Relaxed structures: Fm-3m K2O(110) on P42/mnm SnO2(110)

3 cells of K2O(110) on 4 of SnO2(110), with [001] along [001]; the film is strained by +1.2% and +0.1% in the plane and −0.1% along its normal. The learned potential PET-MAD placed the film on the substrate, for up to three pairs of terminations. DFT then relaxed up to 6 Å on each side of the interface, with the rest of the substrate held and the rest of the film rigid, and the same atoms of each slab alone.

The interface (54 K, 123 O and 48 Sn atoms), relaxed in r2SCAN+rVV10:
225
Lattice="6.4097 0 0 0 13.4405 0 0 0 53.76" pbc="T T F"
O 3.204 0 7.302
O 6.409 0 7.302
O 3.204 6.721 7.302
O 6.409 6.721 7.302
O 1.602 2.111 8.475
O 4.807 2.111 8.475
O 1.602 4.6 8.473
O 4.806 4.6 8.473
Sn 1.602 6.716 8.468
Sn 4.807 6.716 8.468
O 1.602 8.831 8.475
O 4.807 8.831 8.475
O 1.602 11.32 8.473
O 4.806 11.32 8.473
Sn 1.602 13.437 8.468
Sn 4.807 13.437 8.468
Sn 3.204 3.356 8.738
Sn 6.409 3.356 8.738
Sn 3.204 10.076 8.738
Sn 6.409 10.076 8.738
O 0.001 6.716 9.915
O 3.206 6.716 9.915
O 0.001 13.437 9.915
O 3.206 13.437 9.915
O -0.001 3.359 10.731
O 3.204 3.359 10.731
O -0.001 10.08 10.731
O 3.204 10.08 10.731
O 1.603 1.313 12.008
O 4.807 1.313 12.008
O 1.602 5.403 12.01
O 4.807 5.403 12.01
Sn 0 6.718 11.962
Sn 3.205 6.718 11.962
O 1.603 8.033 12.008
O 4.807 8.033 12.008
O 1.602 12.123 12.01
O 4.807 12.123 12.01
Sn 0 13.438 11.962
Sn 3.205 13.438 11.962
Sn 1.602 3.358 12.051
Sn 4.807 3.358 12.051
Sn 1.602 10.078 12.051
Sn 4.807 10.078 12.051
O 0 3.36 13.308
O 3.205 3.36 13.308
O 0 10.08 13.308
O 3.205 10.08 13.308
O 0 0 14.056
O 3.205 0 14.056
O 0 6.72 14.056
O 3.205 6.72 14.056
Sn 1.602 0 15.362
Sn 4.807 0 15.362
O 1.602 2.054 15.362
O 4.807 2.054 15.362
Sn 0 3.36 15.362
Sn 3.205 3.36 15.362
O 1.602 4.666 15.362
O 4.807 4.666 15.362
Sn 1.602 6.72 15.362
Sn 4.807 6.72 15.362
O 1.602 8.774 15.362
O 4.807 8.774 15.362
Sn 0 10.08 15.362
Sn 3.205 10.08 15.362
O 1.602 11.386 15.362
O 4.807 11.386 15.362
O 0 0 16.668
O 3.205 0 16.668
O 0 6.72 16.668
O 3.205 6.72 16.668
O 0 3.36 17.416
O 3.205 3.36 17.416
O 0 10.08 17.416
O 3.205 10.08 17.416
Sn 0 0 18.722
Sn 3.205 0 18.722
O 1.602 1.306 18.722
O 4.807 1.306 18.722
Sn 1.602 3.36 18.722
Sn 4.807 3.36 18.722
O 1.602 5.414 18.722
O 4.807 5.414 18.722
Sn 0 6.72 18.722
Sn 3.205 6.72 18.722
O 1.602 8.026 18.722
O 4.807 8.026 18.722
Sn 1.602 10.08 18.722
Sn 4.807 10.08 18.722
O 1.602 12.134 18.722
O 4.807 12.134 18.722
O 0 3.36 20.028
O 3.205 3.36 20.028
O 0 10.08 20.028
O 3.205 10.08 20.028
O 0 0 20.776
O 3.205 0 20.776
O 0 6.72 20.776
O 3.205 6.72 20.776
Sn 1.571 0.001 22.076
Sn 4.839 0.001 22.076
O 4.814 2.049 22.075
O 1.6 2.05 22.083
Sn 0.001 3.36 22.089
Sn 3.209 3.354 22.076
O 1.605 4.668 22.098
O 4.809 4.67 22.091
Sn 1.577 6.724 22.059
Sn 4.835 6.723 22.061
O 1.602 8.777 22.077
O 4.809 8.775 22.078
Sn 0 10.084 22.082
Sn 3.206 10.083 22.071
O 1.602 11.395 22.086
O 4.808 11.394 22.082
O 3.205 0.001 23.322
O 3.206 6.757 23.286
O 0 0.005 23.5
O 0.005 6.73 23.454
O 0.002 3.333 24.141
O 3.221 3.293 24.126
O 3.208 10.102 24.126
O 6.408 10.084 24.119
Sn 3.213 6.717 25.226
Sn 3.207 13.433 25.266
Sn 1.625 3.365 25.448
O 4.747 5.421 25.407
Sn 4.811 3.383 25.488
O 1.692 5.416 25.457
O 1.67 7.99 25.544
Sn 1.609 10.069 25.457
Sn 4.801 10.06 25.465
O 1.675 1.281 25.622
O 4.735 1.291 25.63
Sn 0.006 6.664 25.614
O 4.75 7.987 25.556
O 1.662 12.157 25.626
O 4.746 12.152 25.61
Sn 6.404 0.007 25.745
O 0.002 10.064 26.713
O 0.038 3.353 26.758
O 3.204 3.405 26.797
O 3.199 10.036 26.798
O 0.034 6.559 27.549
O 6.376 0.065 27.738
K 1.693 1.917 28.349
K 4.834 2.154 28.439
K 4.732 8.155 28.416
K 1.526 8.395 28.412
K 4.753 11.492 28.463
K 1.829 5.168 28.64
K 1.522 11.489 28.55
O 6.271 9.937 29.648
O 3.167 2.254 30.54
O 3.015 7.059 30.489
K 4.502 4.892 30.652
K 4.699 0.102 30.852
K 1.49 0.202 30.955
O 3.012 11.631 30.99
K 4.489 9.353 31.168
K 1.509 9.321 31.291
K 1.314 6.663 32.671
K 1.331 2.757 32.775
O 6.195 0.338 33.006
K 4.518 2.512 32.973
O 5.964 4.746 33.003
K 4.533 6.999 33.081
K 1.304 11.537 33.145
O 6.119 9.219 33.233
K 4.592 11.529 33.157
K 1.305 0.294 35.266
K 4.51 0.294 35.266
O 2.907 2.534 35.266
K 1.305 4.774 35.266
K 4.51 4.774 35.266
O 2.907 7.014 35.266
K 1.305 9.255 35.266
K 4.51 9.255 35.266
O 2.907 11.495 35.266
O 6.112 0.294 37.502
K 1.305 2.534 37.502
K 4.51 2.534 37.502
O 6.112 4.774 37.502
K 1.305 7.014 37.502
K 4.51 7.014 37.502
O 6.112 9.255 37.502
K 1.305 11.495 37.502
K 4.51 11.495 37.502
K 1.305 0.294 39.738
K 4.51 0.294 39.738
O 2.907 2.534 39.738
K 1.305 4.774 39.738
K 4.51 4.774 39.738
O 2.907 7.014 39.738
K 1.305 9.255 39.738
K 4.51 9.255 39.738
O 2.907 11.495 39.738
O 6.112 0.294 41.974
K 1.305 2.534 41.974
K 4.51 2.534 41.974
O 6.112 4.774 41.974
K 1.305 7.014 41.974
K 4.51 7.014 41.974
O 6.112 9.255 41.974
K 1.305 11.495 41.974
K 4.51 11.495 41.974
K 1.321 0.294 44.184
K 4.492 0.294 44.184
K 1.321 4.774 44.184
K 4.492 4.774 44.184
K 1.321 9.254 44.184
K 4.492 9.254 44.184
O 2.904 2.531 44.321
O 2.904 7.012 44.321
O 2.904 11.492 44.321
O 6.113 0.287 46.222
O 6.113 4.767 46.222
O 6.113 9.247 46.222
K 1.211 2.533 46.506
K 4.618 2.533 46.507
K 1.211 7.013 46.506
K 4.618 7.013 46.507
K 1.211 11.493 46.506
K 4.618 11.493 46.507

The strained slab of Fm-3m K2O(110) alone (54 K and 27 O atoms), relaxed in r2SCAN+rVV10:
81
Lattice="6.4097 0 0 0 13.4405 0 0 0 32" pbc="T T F"
K 1.241 2.527 7.004
K 4.648 2.529 7.008
K 1.241 7.007 7.004
K 4.648 7.009 7.008
K 1.241 11.487 7.004
K 4.648 11.489 7.008
O 6.145 0.284 7.302
O 6.145 4.764 7.302
O 6.145 9.244 7.302
O 2.936 2.526 9.184
O 2.936 7.006 9.184
O 2.936 11.486 9.184
K 1.353 0.288 9.331
K 4.524 0.289 9.333
K 1.353 4.768 9.331
K 4.524 4.769 9.333
K 1.353 9.248 9.331
K 4.524 9.25 9.333
K 1.331 2.529 11.524
K 4.543 2.53 11.524
K 1.331 7.009 11.524
K 4.543 7.01 11.524
K 1.331 11.489 11.524
K 4.543 11.49 11.524
O 6.139 0.287 11.58
O 6.139 4.767 11.58
O 6.139 9.247 11.58
K 1.329 0.289 13.755
K 4.534 0.289 13.755
O 2.932 2.529 13.755
K 1.329 4.769 13.755
K 4.534 4.769 13.755
O 2.932 7.01 13.755
K 1.329 9.25 13.755
K 4.534 9.25 13.755
O 2.932 11.49 13.755
O 6.136 0.289 15.991
K 1.329 2.529 15.991
K 4.534 2.529 15.991
O 6.136 4.769 15.991
K 1.329 7.01 15.991
K 4.534 7.01 15.991
O 6.136 9.25 15.991
K 1.329 11.49 15.991
K 4.534 11.49 15.991
K 1.329 0.289 18.227
K 4.534 0.289 18.227
O 2.932 2.529 18.227
K 1.329 4.769 18.227
K 4.534 4.769 18.227
O 2.932 7.01 18.227
K 1.329 9.25 18.227
K 4.534 9.25 18.227
O 2.932 11.49 18.227
O 6.136 0.289 20.463
K 1.329 2.529 20.463
K 4.534 2.529 20.463
O 6.136 4.769 20.463
K 1.329 7.01 20.463
K 4.534 7.01 20.463
O 6.136 9.25 20.463
K 1.329 11.49 20.463
K 4.534 11.49 20.463
K 1.345 0.289 22.673
K 4.516 0.289 22.673
K 1.345 4.769 22.673
K 4.516 4.769 22.673
K 1.345 9.249 22.673
K 4.516 9.249 22.673
O 2.928 2.527 22.81
O 2.928 7.007 22.81
O 2.928 11.487 22.81
O 6.138 0.282 24.711
O 6.138 4.762 24.711
O 6.138 9.242 24.711
K 1.235 2.528 24.995
K 4.642 2.528 24.996
K 1.235 7.008 24.995
K 4.642 7.008 24.996
K 1.235 11.488 24.995
K 4.642 11.488 24.996
